Relaxed structures from a DFT study of these cases:
- Mo(CO)6 adsorbed on a full inhibitor layer of 1-hexyne (bound by BuCCH → C6H9* + ½ H2; 5.9 per nm²) on bare Mo(110)
- the reaction Mo(CO)6 → Mo(CO)5* + CO* at a full inhibitor layer of 1-hexyne (bound by BuCCH → C6H9* + ½ H2; 5.9 per nm²) on bare Mo(110)
- Mo(CO)6 adsorbed on a full inhibitor layer of 1-hexyne (bound by BuCCH → C6H9* + ½ H2; 5.9 per nm²), less one molecule per cell, on bare Mo(110)

They can include metastable forms and reference structures, such as a clean host or a free molecule. Learned potentials proposed many of the starting structures, and made any amorphous part.

A slab (C54H72Mo89O6), relaxed in r2SCAN+rVV10 with the first 44 atoms held:
221
Lattice="12.9631 0 0 -6.1003 11.8623 0 0 0 32.5" pbc="T T F"
Mo 6.482 0 6
Mo 9.15 0.539 6
Mo 11.819 1.078 6
Mo 1.525 1.618 6
Mo 4.194 2.157 6
Mo 6.863 2.696 6
Mo 9.532 3.235 6
Mo -0.762 3.774 6
Mo 1.906 4.314 6
Mo 4.575 4.853 6
Mo 7.244 5.392 6
Mo -3.05 5.931 6
Mo -0.381 6.47 6
Mo 2.288 7.01 6
Mo 4.957 7.549 6
Mo 7.625 8.088 6
Mo -2.669 8.627 6
Mo 0 9.166 6
Mo 2.669 9.706 6
Mo 5.338 10.245 6
Mo -4.957 10.784 6
Mo -2.288 11.323 6
Mo 0 0 8.223
Mo 2.669 0.539 8.223
Mo 5.338 1.078 8.223
Mo 8.007 1.618 8.223
Mo 10.676 2.157 8.223
Mo 0.381 2.696 8.223
Mo 3.05 3.235 8.223
Mo 5.719 3.774 8.223
Mo 8.388 4.314 8.223
Mo -1.906 4.853 8.223
Mo 0.763 5.392 8.223
Mo 3.431 5.931 8.223
Mo 6.1 6.47 8.223
Mo 8.769 7.01 8.223
Mo -1.525 7.549 8.223
Mo 1.144 8.088 8.223
Mo 3.813 8.627 8.223
Mo 6.482 9.166 8.223
Mo -3.813 9.706 8.223
Mo -1.144 10.245 8.223
Mo 1.525 10.784 8.223
Mo 4.194 11.323 8.223
Mo 11.825 1.104 10.385
Mo 4.202 2.195 10.422
Mo 9.522 3.246 10.398
Mo 1.907 4.312 10.445
Mo 7.244 5.395 10.381
Mo 4.973 7.535 10.403
Mo -2.673 8.587 10.408
Mo 2.661 9.697 10.382
Mo -4.967 10.78 10.383
Mo 0.368 11.858 10.39
Mo 9.152 0.554 10.514
Mo 1.54 1.625 10.503
Mo 6.869 2.668 10.473
Mo -0.759 3.781 10.518
Mo 4.571 4.868 10.46
Mo -3.029 5.919 10.468
Mo -0.365 6.473 10.454
Mo 2.289 6.999 10.516
Mo 7.623 8.098 10.48
Mo -0.007 9.152 10.503
Mo 5.319 10.232 10.517
Mo -2.301 11.334 10.509
Mo 2.66 0.513 12.591
Mo 5.789 3.886 12.616
Mo 8.391 4.294 12.617
Mo -1.919 4.862 12.634
Mo 3.51 5.931 12.625
Mo 8.741 6.909 12.631
Mo -1.207 10.217 12.613
Mo 1.524 10.825 12.628
Mo 6.859 11.831 12.614
Mo 5.32 1.115 12.741
Mo 7.947 1.647 12.691
Mo 10.659 2.167 12.733
Mo 3.167 3.286 12.714
Mo 6.147 6.46 12.677
Mo -1.582 7.458 12.747
Mo 1.118 8.15 12.734
Mo 3.731 8.635 12.694
Mo 6.439 9.074 12.749
Mo -3.81 9.663 12.678
Mo 4.217 11.391 12.678
Mo 0.443 2.707 12.757
Mo 0.804 5.419 12.794
C 3.14 10.3 13.932
C 7.486 10.294 13.949
C -0.181 11.273 13.917
C -0.633 1.594 13.96
C 4.79 2.504 14.041
C 4.994 7.785 13.992
C -3.208 8.333 14.014
C 9.378 2.966 14.07
C -4.511 11.264 14.142
C 6.875 0.366 14.247
C 1.506 4.039 14.213
C 11.448 0.603 14.294
O 1.922 2.794 14.349
C -0.006 6.705 14.262
C 2.231 9.337 14.315
O -0.286 7.992 14.355
C 4.659 3.745 14.5
C -3.031 7.109 14.507
C 8.327 3.575 14.617
C 6.188 7.548 14.578
H 3.004 0.677 15.162
C 2.167 -0.001 15.402
C 11.008 0.203 15.691
C 7.341 0.554 15.671
H 3.457 4.872 15.735
C 1.752 9.128 15.736
H 4.568 11.032 15.657
H 7.77 1.54 15.809
C 4.425 4.384 15.813
Mo 0.6 5.226 15.825
H 0.823 9.702 15.821
H -2.635 10.227 15.804
H 2.077 11.728 15.797
H 1.405 0.628 15.872
H 10.117 0.81 15.883
H 6.763 3.25 15.947
C 7.667 3.865 15.912
C -0.997 3.974 15.95
H 7.286 4.891 15.865
H -2.477 5.616 15.914
C -3.103 6.506 15.863
H 1.426 8.1 15.861
C 6.727 8.054 15.883
H 7.816 8.068 15.857
H 5.144 5.189 15.98
H 8.831 6.163 16.009
H 6.411 9.103 15.953
O 11.24 3.171 16.344
C -3.428 10.769 16.33
C 2.226 6.224 16.494
H -4.248 10.057 16.476
H 5.428 0.917 16.572
H -0.165 11.116 16.671
C 6.299 0.283 16.752
H -0.404 1.272 16.786
H 3.608 2.669 16.822
H 3.612 8.93 16.832
C 11.96 0.367 16.876
H -1.691 7.756 16.917
H -3.316 8.387 16.868
C 2.674 9.491 16.895
H 2.95 10.545 16.854
H 6.554 11.382 16.917
C 4.382 3.421 17.003
C 1.144 3.749 17.025
C -2.745 7.468 16.995
H 5.322 2.869 17.065
H 9.397 4.244 17.14
H 5.17 7.158 17.078
C 6.24 7.353 17.148
H 8.838 2.604 17.21
C 8.494 3.642 17.178
O 3.041 6.685 17.17
H 6.731 6.382 17.26
H 3.775 0.296 17.539
C 0.019 6.039 17.557
O 1.325 2.845 17.722
C -2.921 11.255 17.681
H 10.41 1.256 18.04
C 11.114 0.424 18.149
C 6.891 0.54 18.136
H -2.237 10.502 18.084
H 7.879 0.07 18.185
H 7.077 1.61 18.236
C 1.96 9.211 18.216
H 1.013 9.756 18.214
H 4.406 11.378 18.197
C 4.14 4.121 18.338
H 3.178 4.628 18.326
H 1.688 8.159 18.267
H 5.934 9.148 18.277
H 1.428 0.475 18.352
H 8.84 6.627 18.393
C -3.06 6.886 18.366
C 6.512 8.219 18.374
H 7.565 8.521 18.38
H 6.772 3.495 18.48
C 7.75 3.977 18.463
H 4.889 4.91 18.472
H 7.543 5.049 18.496
H -2.518 5.948 18.511
O -0.094 6.381 18.655
C -4.02 11.534 18.689
H -4.637 10.647 18.848
C 6.057 0.076 19.324
H 5.081 0.557 19.345
H -0.214 10.861 19.309
H -0.454 1.471 19.443
H 3.441 2.364 19.389
H -3.35 8.755 19.426
H 3.74 9.088 19.448
C 11.868 0.586 19.459
C 4.17 3.168 19.522
C -2.748 7.846 19.504
H -1.697 8.14 19.492
C 2.758 9.567 19.462
H 5.153 2.712 19.649
H 2.919 10.644 19.555
H 8.714 2.495 19.718
C 8.545 3.576 19.698
H 9.525 4.059 19.708
H 5.131 7.176 19.68
C 6.165 7.529 19.685
H 6.397 11.583 19.673
H -3.609 11.829 19.658
H 6.807 6.661 19.858
H 6.565 0.316 20.262
H 11.167 0.696 20.289
H 3.925 3.688 20.45
H 2.24 9.234 20.363
H -2.957 7.393 20.475
H 6.286 8.203 20.535
H 8.024 3.851 20.617
